Relaxed structures from a DFT study of these cases:
- MoCl5 adsorbed on a full inhibitor layer of ethanol (bound by EtOH + OH* → C2H5O* + H2O; 5.6 per nm²) on Cu2O(100) with 5.6 bridging OH per nm² (a model of copper's native oxide)
- the reaction [C2H5O]* + MoCl5 → Cl* + [C2H5O]MoCl4 at a full inhibitor layer of ethanol (bound by EtOH + OH* → C2H5O* + H2O; 5.6 per nm²) on Cu2O(100) with 5.6 bridging OH per nm² (a model of copper's native oxide)
- MoCl5 adsorbed on a full inhibitor layer of ethanol (bound by EtOH + OH* → C2H5O* + H2O; 5.6 per nm²), less one molecule per cell, on Cu2O(100) with 5.6 bridging OH per nm² (a model of copper's native oxide)
- the reaction [C2H5O]* + MoCl5 → Cl* + [C2H5O]MoCl4 at a full inhibitor layer of ethanol (bound by EtOH + OH* → C2H5O* + H2O; 5.6 per nm²), less one molecule per cell, on Cu2O(100) with 5.6 bridging OH per nm² (a model of copper's native oxide)
- the reaction O-H* + MoCl5 → O-MoCl4* + HCl at a full inhibitor layer of ethanol (bound by EtOH + OH* → C2H5O* + H2O; 5.6 per nm²), less one molecule per cell, on Cu2O(100) with 5.6 bridging OH per nm² (a model of copper's native oxide)

They can include metastable forms and reference structures, such as a clean host or a free molecule. Learned potentials proposed many of the starting structures, and made any amorphous part.

A slab (C16Cl5Cu64H48MoO40, net moment 2.3 μB), relaxed in r2SCAN+rVV10 with the first 56 atoms held:
174
Lattice="11.9648 0 0 0 11.9648 0 0 0 30" pbc="T T F"
H 2.984 0.804 6.008
H 8.967 0.816 6.012
H 5.975 3.802 6.002
H 11.955 3.81 6.005
H 2.991 6.791 6.003
H 8.97 6.787 6
H 5.982 9.79 6.003
H 11.963 9.783 6.015
O 5.976 2.989 6.521
O 11.957 2.994 6.521
O 2.989 5.976 6.522
O 8.971 5.975 6.521
O 5.98 8.975 6.521
O 11.962 8.967 6.53
O 2.984 11.954 6.526
O 8.966 11.963 6.525
Cu 1.565 0.014 7.71
Cu 4.402 0.014 7.711
Cu 7.549 0.019 7.712
Cu 10.384 0.017 7.71
Cu 1.411 3.013 7.706
Cu 4.558 3.011 7.706
Cu 7.394 3.013 7.707
Cu 10.54 3.014 7.707
Cu 1.57 6.001 7.707
Cu 4.406 5.999 7.709
Cu 7.552 5.999 7.706
Cu 10.388 6.001 7.708
Cu 1.416 8.988 7.714
Cu 4.563 8.997 7.707
Cu 7.397 8.995 7.708
Cu 10.542 8.988 7.713
O 5.975 0.001 8.656
O 2.984 2.989 8.651
O 8.967 2.991 8.653
O 5.98 5.982 8.652
O 11.962 5.983 8.652
O 2.992 8.972 8.655
O 8.968 8.971 8.656
O 11.957 11.963 8.655
Cu 2.983 1.487 9.713
Cu 5.978 1.505 9.71
Cu 8.969 1.488 9.714
Cu 11.959 1.503 9.708
Cu 2.985 4.491 9.708
Cu 5.98 4.481 9.716
Cu 8.97 4.493 9.71
Cu 11.96 4.482 9.714
Cu 2.989 7.469 9.715
Cu 5.978 7.486 9.708
Cu 8.969 7.469 9.718
Cu 11.961 7.485 9.71
Cu 2.986 10.476 9.71
Cu 5.977 10.463 9.717
Cu 8.969 10.476 9.71
Cu 11.958 10.46 9.715
O 5.995 2.99 10.79
O 11.955 2.99 10.785
O 2.979 5.977 10.784
O 8.966 5.978 10.791
O 5.986 8.97 10.788
O 11.95 8.97 10.79
O 2.977 11.963 10.791
O 8.968 11.962 10.79
Cu 1.475 2.97 11.869
Cu 4.508 2.969 11.866
Cu 7.477 2.988 11.881
Cu 10.478 2.98 11.876
Cu 1.485 5.977 11.856
Cu 4.46 5.979 11.874
Cu 7.48 5.973 11.872
Cu 10.441 5.981 11.888
Cu 1.468 9.006 11.875
Cu 4.498 8.989 11.865
Cu 7.461 8.963 11.886
Cu 10.472 8.958 11.882
Cu 7.483 11.943 11.873
Cu 1.492 11.958 11.878
Cu 4.457 11.961 11.885
Cu 10.441 11.958 11.892
O 2.995 2.951 12.899
O 8.983 2.978 12.934
O 5.971 5.976 12.915
O 11.957 5.985 12.922
O 2.989 9.042 12.905
O 8.97 8.95 12.934
O 5.975 11.935 12.92
O 11.954 11.952 12.934
Cu 6.01 4.39 13.84
Cu 2.958 4.548 13.802
Cu 2.87 7.443 13.792
Cu 2.905 1.4 13.874
Cu 8.905 1.388 13.855
Cu 6.088 1.528 13.884
Cu 0.025 1.555 13.893
Cu 11.912 4.404 13.857
Cu 9.021 4.544 13.898
Cu 8.906 7.373 13.871
Cu 0.052 7.548 13.888
Cu 6.03 7.544 13.874
Cu 5.924 10.372 13.878
Cu 11.909 10.379 13.878
Cu 9.002 10.515 13.894
Cu 3.024 10.576 13.914
O 2.832 5.998 14.929
O 6.017 2.972 15.015
O 11.862 2.991 15.037
O 8.862 11.942 15.047
O 2.868 0.017 15.091
O 8.887 5.965 15.062
O 5.888 8.954 15.052
O 11.888 8.964 15.059
H 4.806 6.3 15.539
H 10.814 0.202 15.744
H 7.967 3.094 15.742
H 10.851 6.166 15.737
H 4.823 0.252 15.782
H 1.848 3.101 15.771
H 1.884 9.129 15.759
H 7.835 9.126 15.778
C 3.818 6.095 15.979
C 9.792 0.106 16.14
C 6.934 3.082 16.123
C 9.832 6.1 16.146
C 3.802 0.166 16.183
C 0.816 3.091 16.151
H 4.1 3.961 16.176
C 6.807 9.039 16.161
C 0.859 9.064 16.156
H 6.945 6.924 16.547
H 6.96 0.993 16.641
H 6.754 4.049 16.603
H 9.962 4.008 16.626
H 0.637 4.054 16.641
H 0.964 6.955 16.587
H 3.553 6.953 16.604
H 9.619 7.054 16.641
H 9.973 9.97 16.572
H 0.856 0.999 16.652
H 9.556 1.042 16.658
H 3.567 1.109 16.688
H 0.652 10.009 16.67
H 3.978 10.034 16.655
H 6.581 9.968 16.697
C 3.865 4.834 16.795
C 0.628 1.959 17.126
C 6.746 1.958 17.111
C 9.737 4.956 17.125
C 6.685 7.846 17.077
C 0.735 7.895 17.1
C 9.709 10.899 17.086
C 3.714 10.975 17.148
H 2.91 4.664 17.296
H 11.571 1.943 17.51
H 5.732 1.959 17.51
H 4.661 4.916 17.541
H 5.677 7.755 17.484
H 11.697 7.835 17.524
H 8.706 10.805 17.507
H 8.745 4.902 17.576
H 2.709 10.89 17.565
H 10.469 5.097 17.925
H 1.443 8 17.925
H 7.371 7.954 17.921
H 10.41 11.044 17.912
H 1.302 2.1 17.974
H 7.428 2.096 17.954
H 4.408 11.136 17.976
Cl 3.642 2.601 19.314
Cl 3.643 6.924 19.457
Cl 1.266 4.756 19.681
Cl 5.939 4.735 20.024
Mo 3.584 4.739 20.165
Cl 3.42 4.683 22.366

A slab (C16Cl5Cu64H48MoO40, net moment 2.5 μB), relaxed in r2SCAN+rVV10 with the first 56 atoms held:
174
Lattice="11.9648 0 0 0 11.9648 0 0 0 30" pbc="T T F"
H 2.984 0.804 6.008
H 8.967 0.816 6.012
H 5.975 3.802 6.002
H 11.955 3.81 6.005
H 2.991 6.791 6.003
H 8.97 6.787 6
H 5.982 9.79 6.003
H 11.963 9.783 6.015
O 5.976 2.989 6.521
O 11.957 2.994 6.521
O 2.989 5.976 6.522
O 8.971 5.975 6.521
O 5.98 8.975 6.521
O 11.962 8.967 6.53
O 2.984 11.954 6.526
O 8.966 11.963 6.525
Cu 1.565 0.014 7.71
Cu 4.402 0.014 7.711
Cu 7.549 0.019 7.712
Cu 10.384 0.017 7.71
Cu 1.411 3.013 7.706
Cu 4.558 3.011 7.706
Cu 7.394 3.013 7.707
Cu 10.54 3.014 7.707
Cu 1.57 6.001 7.707
Cu 4.406 5.999 7.709
Cu 7.552 5.999 7.706
Cu 10.388 6.001 7.708
Cu 1.416 8.988 7.714
Cu 4.563 8.997 7.707
Cu 7.397 8.995 7.708
Cu 10.542 8.988 7.713
O 5.975 0.001 8.656
O 2.984 2.989 8.651
O 8.967 2.991 8.653
O 5.98 5.982 8.652
O 11.962 5.983 8.652
O 2.992 8.972 8.655
O 8.968 8.971 8.656
O 11.957 11.963 8.655
Cu 2.983 1.487 9.713
Cu 5.978 1.505 9.71
Cu 8.969 1.488 9.714
Cu 11.959 1.503 9.708
Cu 2.985 4.491 9.708
Cu 5.98 4.481 9.716
Cu 8.97 4.493 9.71
Cu 11.96 4.482 9.714
Cu 2.989 7.469 9.715
Cu 5.978 7.486 9.708
Cu 8.969 7.469 9.718
Cu 11.961 7.485 9.71
Cu 2.986 10.476 9.71
Cu 5.977 10.463 9.717
Cu 8.969 10.476 9.71
Cu 11.958 10.46 9.715
O 0.06 2.99 10.782
O 5.973 2.991 10.789
O 2.982 5.978 10.79
O 8.924 5.977 10.79
O 5.995 8.971 10.79
O 11.926 8.971 10.796
O 2.959 11.963 10.786
O 8.978 11.959 10.786
Cu 7.484 2.975 11.837
Cu 10.528 2.972 11.838
Cu 1.467 5.999 11.836
Cu 4.492 8.981 11.847
Cu 7.479 11.947 11.845
Cu 1.483 0.007 11.879
Cu 4.441 0.027 11.868
Cu 10.451 -0.001 11.884
Cu 1.53 3.002 11.889
Cu 4.516 3.014 11.904
Cu 4.448 5.98 11.902
Cu 7.442 5.982 11.881
Cu 10.41 5.981 11.869
Cu 7.452 8.927 11.918
Cu 10.445 8.929 11.893
Cu 1.454 9.002 11.874
O 5.967 0.02 12.882
O 11.952 0.025 12.939
O 9.013 2.934 12.857
O 11.929 6.014 12.894
O 2.987 9.021 12.894
O 3.026 3.029 12.965
O 5.951 5.988 12.957
O 8.956 8.865 12.976
Cu 8.937 1.361 13.809
Cu 6.205 4.393 13.848
Cu 8.962 4.513 13.799
Cu 2.792 7.456 13.829
Cu 5.857 10.411 13.809
Cu 11.869 10.398 13.847
Cu 2.886 1.445 13.877
Cu 6.171 1.535 13.891
Cu 0.003 1.589 13.905
Cu 11.917 4.443 13.851
Cu 2.733 4.601 13.868
Cu 5.912 7.567 13.9
Cu 11.908 7.558 13.895
Cu 8.961 10.457 13.885
Cu 2.975 10.572 13.883
Cu 8.954 7.324 13.978
O 2.821 0.026 15.05
O 6.232 2.97 15.025
O 11.832 3.035 15.035
O 2.445 6.054 14.965
O 5.721 9.025 15.01
O 11.769 8.997 15.039
O 8.844 11.917 15.001
O 8.857 5.847 15.072
H 5.075 5.871 15.576
H 10.787 0.089 15.74
H 4.776 0.18 15.767
H 8.167 2.977 15.802
H 1.747 9.025 15.801
H 1.772 3.173 15.895
H 10.765 6.004 15.904
H 7.619 9.129 15.87
H 4.301 4.33 16.021
C 9.753 0.045 16.112
C 3.745 0.148 16.152
C 7.121 3.015 16.153
C 0.714 3.123 16.204
C 9.76 5.661 16.187
C 0.709 9.114 16.157
C 6.564 9.194 16.17
C 4.396 5.386 16.289
C 3.057 6.072 16.275
H 9.831 4.586 16.387
H 6.395 10.209 16.549
H 7.005 0.917 16.608
H 0.768 1.014 16.628
H 9.55 0.994 16.618
H 3.548 1.109 16.64
H 3.149 7.115 16.591
H 9.811 9.907 16.554
H 3.779 10.017 16.639
H 0.595 10.126 16.564
H 6.977 3.981 16.651
H 0.477 4.061 16.717
H 0.513 7.07 16.794
H 6.476 7.165 16.862
H 2.36 5.582 16.964
C 6.842 1.878 17.105
C 0.493 1.951 17.124
C 9.593 10.85 17.064
C 3.583 10.975 17.13
H 9.145 7.457 17.195
C 0.411 8.077 17.206
C 6.24 8.167 17.221
H 4.859 5.438 17.278
H 11.414 1.902 17.437
C 9.262 6.39 17.407
H 5.817 1.933 17.473
H 5.185 8.204 17.495
H 8.582 10.813 17.472
H 11.363 8.196 17.592
H 2.577 10.962 17.55
H 8.3 5.994 17.736
H 10.293 10.956 17.896
H 7.508 1.943 17.969
H 1.107 2.071 18.016
H 1.109 8.159 18.041
H 4.291 11.089 17.954
H 6.828 8.343 18.125
H 9.978 6.275 18.223
Cl 3.519 3.092 18.629
Cl 1.011 4.936 19.519
Cl 3.388 7.143 19.482
Mo 3.346 4.922 19.997
Cl 5.706 4.967 20.055
Cl 3.087 4.469 22.155

A slab (C16Cu64H48O40), relaxed in r2SCAN+rVV10 with the first 56 atoms held:
168
Lattice="11.9648 0 0 0 11.9648 0 0 0 25" pbc="T T F"
H 2.984 0.804 6.008
H 8.967 0.816 6.012
H 5.975 3.802 6.002
H 11.955 3.81 6.005
H 2.991 6.791 6.003
H 8.97 6.787 6
H 5.982 9.79 6.003
H 11.963 9.783 6.015
O 5.976 2.989 6.521
O 11.957 2.994 6.521
O 2.989 5.976 6.522
O 8.971 5.975 6.521
O 5.98 8.975 6.521
O 11.962 8.967 6.53
O 2.984 11.954 6.526
O 8.966 11.963 6.525
Cu 1.565 0.014 7.71
Cu 4.402 0.014 7.711
Cu 7.549 0.019 7.712
Cu 10.384 0.017 7.71
Cu 1.411 3.013 7.706
Cu 4.558 3.011 7.706
Cu 7.394 3.013 7.707
Cu 10.54 3.014 7.707
Cu 1.57 6.001 7.707
Cu 4.406 5.999 7.708
Cu 7.552 5.999 7.706
Cu 10.388 6.001 7.708
Cu 1.416 8.988 7.714
Cu 4.563 8.997 7.707
Cu 7.397 8.995 7.708
Cu 10.542 8.988 7.713
O 5.975 0.001 8.656
O 2.984 2.989 8.651
O 8.967 2.991 8.653
O 5.98 5.982 8.652
O 11.962 5.983 8.652
O 2.992 8.972 8.655
O 8.968 8.971 8.656
O 11.957 11.963 8.655
Cu 2.983 1.487 9.713
Cu 5.978 1.505 9.71
Cu 8.969 1.488 9.714
Cu 11.959 1.503 9.708
Cu 2.985 4.491 9.708
Cu 5.98 4.481 9.716
Cu 8.97 4.493 9.71
Cu 11.96 4.482 9.714
Cu 2.989 7.469 9.715
Cu 5.978 7.486 9.708
Cu 8.969 7.469 9.718
Cu 11.961 7.485 9.71
Cu 2.986 10.476 9.71
Cu 5.977 10.463 9.717
Cu 8.969 10.476 9.71
Cu 11.958 10.46 9.715
O 0.009 2.991 10.792
O 5.95 2.99 10.794
O 2.984 5.974 10.787
O 8.959 5.978 10.79
O 5.996 8.97 10.784
O 11.953 8.971 10.788
O 2.972 11.962 10.79
O 8.977 11.963 10.791
Cu 1.492 0.008 11.881
Cu 7.485 -0.001 11.864
Cu 10.452 0.009 11.892
Cu 1.475 2.963 11.907
Cu 4.471 2.963 11.89
Cu 7.442 2.992 11.871
Cu 10.474 2.998 11.857
Cu 1.496 5.982 11.862
Cu 4.462 5.964 11.878
Cu 7.473 5.975 11.871
Cu 10.441 5.999 11.875
Cu 1.482 8.958 11.853
Cu 4.506 8.952 11.852
Cu 7.469 8.977 11.882
Cu 10.481 8.983 11.881
Cu 4.459 11.953 11.872
O 11.959 0.033 12.946
O 8.963 3.002 12.903
O 5.97 5.973 12.926
O 11.956 6.025 12.913
O 2.997 8.929 12.888
O 8.978 8.989 12.93
O 5.976 11.956 12.91
O 2.98 2.925 12.97
Cu 8.947 1.418 13.837
Cu 5.952 4.379 13.839
Cu 11.91 4.427 13.815
Cu 2.964 7.351 13.829
Cu 8.934 7.399 13.842
Cu 5.95 10.365 13.829
Cu 2.967 10.534 13.787
Cu 3.018 1.367 13.947
Cu 5.973 1.555 13.876
Cu 11.934 1.607 13.897
Cu 2.977 4.52 13.883
Cu 8.979 4.579 13.855
Cu 0.081 7.585 13.883
Cu 5.978 7.553 13.867
Cu 0.08 10.413 13.871
Cu 8.965 10.567 13.867
O 11.791 3.049 15.048
O 2.894 5.954 15.049
O 8.88 5.996 15.047
O 8.877 0.016 15.053
O 5.901 2.978 15.054
O 0.066 9.004 15.073
O 5.87 8.971 15.052
O 2.919 11.87 15.075
H 10.855 0.176 15.684
H 7.89 3.131 15.663
H 4.87 6.106 15.693
H 10.859 6.136 15.69
H 2.047 9.058 15.728
H 7.839 9.148 15.711
H 4.865 0.027 15.825
H 1.759 3.068 15.832
C 9.842 0.091 16.107
C 6.878 3.08 16.097
C 3.853 6.041 16.109
C 9.84 6.104 16.105
C 1.022 9.059 16.136
C 6.819 9.068 16.119
C 3.859 11.678 16.143
C 0.718 3.199 16.161
H 3.915 10.606 16.365
H 6.996 0.978 16.531
H 3.983 3.932 16.504
H 0.625 4.228 16.529
H 6.979 6.96 16.518
H 10.012 9.941 16.47
H 6.705 4.029 16.619
H 9.898 4.007 16.56
H 1.028 6.952 16.562
H 3.667 6.978 16.647
H 9.67 7.061 16.612
H 9.649 1.015 16.664
H 0.887 10.015 16.659
H 6.616 10.003 16.658
H 0.508 1.191 16.899
C 3.759 4.857 17.044
C 9.772 10.855 17.022
H 3.355 1.551 17.143
C 6.785 1.916 17.054
C 9.716 4.953 17.077
C 0.844 7.895 17.085
C 6.736 7.883 17.053
C 0.386 2.215 17.259
C 3.423 0.483 17.366
H 5.791 1.864 17.499
H 2.763 4.784 17.485
H 8.723 4.929 17.529
H 5.737 7.795 17.484
H 11.798 7.885 17.497
H 8.778 10.758 17.465
H 11.325 2.35 17.603
H 2.445 0.138 17.705
H 10.5 10.965 17.83
H 7.519 2.033 17.856
H 4.488 4.964 17.853
H 10.458 5.056 17.874
H 1.555 7.973 17.912
H 7.454 8.003 17.869
H 1.059 2.361 18.107
H 4.139 0.342 18.179

A slab (C16Cl5Cu64H48MoO40, net moment 1 μB), relaxed in r2SCAN+rVV10 with the first 56 atoms held:
174
Lattice="11.9648 0 0 0 11.9648 0 0 0 30" pbc="T T F"
H 2.984 0.804 6.008
H 8.967 0.816 6.012
H 5.975 3.802 6.002
H 11.955 3.81 6.005
H 2.991 6.791 6.003
H 8.97 6.787 6
H 5.982 9.79 6.003
H 11.963 9.783 6.015
O 5.976 2.989 6.521
O 11.957 2.994 6.521
O 2.989 5.976 6.522
O 8.971 5.975 6.521
O 5.98 8.975 6.521
O 11.962 8.967 6.53
O 2.984 11.954 6.526
O 8.966 11.963 6.525
Cu 1.565 0.014 7.71
Cu 4.402 0.014 7.711
Cu 7.549 0.019 7.712
Cu 10.384 0.017 7.71
Cu 1.411 3.013 7.706
Cu 4.558 3.011 7.706
Cu 7.394 3.013 7.707
Cu 10.54 3.014 7.707
Cu 1.57 6.001 7.707
Cu 4.406 5.999 7.709
Cu 7.552 5.999 7.706
Cu 10.388 6.001 7.708
Cu 1.416 8.988 7.714
Cu 4.563 8.997 7.707
Cu 7.397 8.995 7.708
Cu 10.542 8.988 7.713
O 5.975 0.001 8.656
O 2.984 2.989 8.651
O 8.967 2.991 8.653
O 5.98 5.982 8.652
O 11.962 5.983 8.652
O 2.992 8.972 8.655
O 8.968 8.971 8.656
O 11.957 11.963 8.655
Cu 2.983 1.487 9.713
Cu 5.978 1.505 9.71
Cu 8.969 1.488 9.714
Cu 11.959 1.503 9.708
Cu 2.985 4.491 9.708
Cu 5.98 4.481 9.716
Cu 8.97 4.493 9.71
Cu 11.96 4.482 9.714
Cu 2.989 7.469 9.715
Cu 5.978 7.486 9.708
Cu 8.969 7.469 9.718
Cu 11.961 7.485 9.71
Cu 2.986 10.476 9.71
Cu 5.977 10.463 9.717
Cu 8.969 10.476 9.71
Cu 11.958 10.46 9.715
O 8.991 0 10.783
O 5.973 2.99 10.777
O 11.959 2.991 10.773
O 2.824 5.977 10.792
O 9.116 5.978 10.807
O 0.02 8.967 10.795
O 5.924 8.969 10.788
O 2.984 11.963 10.786
Cu 4.466 2.953 11.823
Cu 7.479 2.99 11.828
Cu 4.368 5.978 11.792
Cu 7.526 5.978 11.753
Cu 7.438 8.969 11.837
Cu 10.466 8.969 11.819
Cu 7.491 11.916 11.841
Cu 1.456 2.947 11.868
Cu 10.49 2.997 11.86
Cu 4.439 8.949 11.884
Cu 1.494 8.991 11.883
Cu 1.513 11.905 11.884
Cu 4.47 11.932 11.868
Cu 10.47 11.895 11.873
Cu 1.418 5.989 12.001
Cu 10.513 6.017 12.057
O 5.951 5.998 12.722
O 2.971 2.908 12.883
O 8.982 2.986 12.881
O 8.966 8.951 12.864
O 0.01 11.836 12.927
O 5.992 11.885 12.895
O 2.956 8.952 12.984
O 0.02 6.029 13.197
Cu 5.926 4.427 13.676
Cu 3.032 1.352 13.841
Cu 8.898 1.377 13.767
Cu 6.065 1.532 13.772
Cu 11.819 1.458 13.826
Cu 3.053 4.48 13.816
Cu 8.854 4.58 13.783
Cu 8.705 7.372 13.764
Cu 5.96 7.501 13.792
Cu 5.931 10.305 13.832
Cu 11.848 4.337 13.911
Cu 3.007 7.371 13.905
Cu 11.895 10.236 13.854
Cu 3.101 10.522 13.931
Cu 8.926 10.502 13.855
O 5.945 3.01 14.869
O 8.502 5.964 14.947
O 11.732 2.859 15.013
O 2.97 5.889 15.004
Cu 0.572 6.515 15.025
O 5.854 8.884 15.015
O 8.77 11.955 14.975
O 3.099 11.962 15.084
Cl 11.676 8.732 15.323
H 7.918 3.202 15.494
H 4.937 0.77 15.686
H 1.599 2.137 15.713
H 4.903 6.088 15.723
H 10.43 6.11 15.701
H 7.821 8.996 15.703
H 10.697 11.929 15.783
C 6.904 3.196 15.921
C 9.66 0.144 16.104
C 4.121 0.16 16.088
C 0.781 2.784 16.054
C 3.894 5.907 16.119
C 9.398 6.132 16.069
C 6.795 8.958 16.102
H 1.189 3.784 16.197
H 4.095 3.77 16.246
H 6.731 4.19 16.341
H 4.55 11.145 16.315
H 9.601 1.188 16.429
H 3.823 9.12 16.418
H 6.862 6.858 16.529
H 9.232 7.127 16.484
H 6.99 1.146 16.57
H 6.623 9.908 16.62
H 9.444 4.085 16.743
H 3.61 6.75 16.75
C 3.863 4.617 16.898
H 9.375 10.133 16.886
C 6.812 2.139 16.991
C 6.649 7.795 17.049
H 2.643 10.331 16.964
H 3.313 1.857 17.149
C 9.223 5.081 17.134
Cl 0.593 5.974 17.225
C 3.151 9.408 17.24
C 9.29 11.169 17.216
C 3.539 0.805 17.326
H 11.889 1.214 17.28
C 0.203 2.266 17.348
O 2.17 8.387 17.319
H 2.894 4.467 17.372
H 5.837 2.157 17.477
H 5.642 7.751 17.461
H 2.622 0.302 17.636
H 11.298 2.857 17.64
H 8.215 5.094 17.55
H 8.271 11.351 17.564
H 4.621 4.653 17.686
H 7.576 2.326 17.751
H 9.923 5.291 17.943
H 7.358 7.9 17.874
H 0.95 2.359 18.14
H 9.976 11.291 18.056
H 4.248 0.746 18.155
Mo 0.623 8.18 18.34
H 4.794 10.173 18.41
C 3.911 9.545 18.546
Cl 10.276 8.16 18.618
Cl 0.626 10.478 18.846
H 4.243 8.567 18.898
H 3.28 9.988 19.316
Cl 1.375 7.374 20.298

A slab (C14ClCu64H43O39), relaxed in r2SCAN+rVV10 with the first 56 atoms held:
161
Lattice="11.9648 0 0 0 11.9648 0 0 0 30" pbc="T T F"
H 2.984 0.804 6.008
H 8.967 0.816 6.012
H 5.975 3.802 6.002
H 11.955 3.81 6.005
H 2.991 6.791 6.003
H 8.97 6.787 6
H 5.982 9.79 6.003
H 11.963 9.783 6.015
O 5.976 2.989 6.521
O 11.957 2.994 6.521
O 2.989 5.976 6.522
O 8.971 5.975 6.521
O 5.98 8.975 6.521
O 11.962 8.967 6.53
O 2.984 11.954 6.526
O 8.966 11.963 6.525
Cu 1.565 0.014 7.71
Cu 4.402 0.014 7.711
Cu 7.549 0.019 7.712
Cu 10.384 0.017 7.71
Cu 1.411 3.013 7.706
Cu 4.558 3.011 7.706
Cu 7.394 3.013 7.707
Cu 10.54 3.014 7.707
Cu 1.57 6.001 7.707
Cu 4.406 5.999 7.709
Cu 7.552 5.999 7.706
Cu 10.388 6.001 7.708
Cu 1.416 8.988 7.714
Cu 4.563 8.997 7.707
Cu 7.397 8.995 7.708
Cu 10.542 8.988 7.713
O 5.975 0.001 8.656
O 2.984 2.989 8.651
O 8.967 2.991 8.653
O 5.98 5.982 8.652
O 11.962 5.983 8.652
O 2.992 8.972 8.655
O 8.968 8.971 8.656
O 11.957 11.963 8.655
Cu 2.983 1.487 9.713
Cu 5.978 1.505 9.71
Cu 8.969 1.488 9.714
Cu 11.959 1.503 9.708
Cu 2.985 4.491 9.708
Cu 5.98 4.481 9.716
Cu 8.97 4.493 9.71
Cu 11.96 4.482 9.714
Cu 2.989 7.469 9.715
Cu 5.978 7.486 9.708
Cu 8.969 7.469 9.718
Cu 11.961 7.485 9.71
Cu 2.986 10.476 9.71
Cu 5.977 10.463 9.717
Cu 8.969 10.476 9.71
Cu 11.958 10.46 9.715
O 0.014 2.99 10.789
O 5.943 2.991 10.792
O 2.979 5.974 10.787
O 8.972 5.98 10.791
O 6.014 8.97 10.786
O 11.951 8.972 10.79
O 2.957 11.961 10.792
O 8.985 11.962 10.791
Cu 4.514 8.944 11.843
Cu 10.456 0.009 11.899
Cu 1.475 2.964 11.912
Cu 4.466 2.956 11.89
Cu 7.437 3.01 11.864
Cu 10.478 2.998 11.851
Cu 1.492 5.974 11.866
Cu 4.461 5.972 11.876
Cu 7.488 5.974 11.873
Cu 10.457 6.003 11.873
Cu 1.47 8.963 11.867
Cu 7.487 8.98 11.888
Cu 10.51 8.986 11.925
Cu 1.479 11.963 11.889
Cu 4.45 11.956 11.867
Cu 7.485 11.963 11.856
O 8.962 3.026 12.888
O 5.977 5.977 12.915
O 11.96 6.048 12.924
O 3 8.914 12.875
O 5.972 11.957 12.898
O 2.979 2.919 12.973
O 8.991 8.996 12.951
O 11.954 11.959 12.964
Cu 8.905 1.433 13.804
Cu 5.914 4.386 13.829
Cu 11.891 4.428 13.794
Cu 2.934 7.348 13.833
Cu 0.106 7.688 13.818
Cu 0.123 10.309 13.832
Cu 5.939 10.367 13.819
Cu 2.971 10.499 13.801
Cu 3.007 1.357 13.943
Cu 5.978 1.557 13.865
Cu 11.933 1.587 13.882
Cu 2.992 4.516 13.882
Cu 9.04 4.59 13.857
Cu 8.968 7.407 13.867
Cu 5.997 7.55 13.862
Cu 8.933 10.577 13.88
O 8.814 0.047 15.033
O 5.885 2.984 15.04
O 11.783 3.039 15.018
O 2.862 5.949 15.042
O 5.869 8.97 15.036
O 8.963 5.998 15.06
O 2.922 11.854 15.059
Cl 0.186 8.991 15.54
H 7.873 3.148 15.647
H 10.783 0.093 15.717
H 10.943 6.063 15.726
H 4.817 6.176 15.727
H 7.824 9.189 15.719
H 1.752 3.045 15.797
H 4.863 11.954 15.822
C 9.757 0.165 16.107
C 6.862 3.103 16.082
C 0.713 3.184 16.13
C 3.796 6.061 16.123
C 9.917 6.079 16.128
C 6.803 9.077 16.116
C 3.85 11.661 16.137
H 3.881 10.59 16.372
H 6.964 1.007 16.54
H 9.646 1.168 16.534
H 4.002 3.95 16.483
H 0.629 4.215 16.495
H 7.012 6.968 16.488
H 9.879 3.986 16.599
H 6.689 4.059 16.59
H 9.785 7.047 16.625
H 3.555 6.979 16.671
H 6.57 9.999 16.664
H 9.675 10.077 16.751
H 0.485 1.178 16.866
C 3.739 4.857 17.037
C 6.743 7.878 17.034
H 3.373 1.554 17.112
C 6.766 1.952 17.054
C 9.725 4.943 17.104
C 0.38 2.203 17.228
C 9.53 11.077 17.166
C 3.418 0.487 17.348
H 5.774 1.914 17.507
H 2.743 4.739 17.467
H 8.719 4.963 17.529
H 5.744 7.76 17.457
H 11.324 2.35 17.584
H 8.523 11.15 17.579
H 2.433 0.161 17.681
H 7.507 2.071 17.851
H 4.455 4.978 17.854
H 10.448 5.022 17.92
H 7.454 8.006 17.855
H 10.251 11.209 17.977
H 1.064 2.337 18.069
H 4.127 0.343 18.167
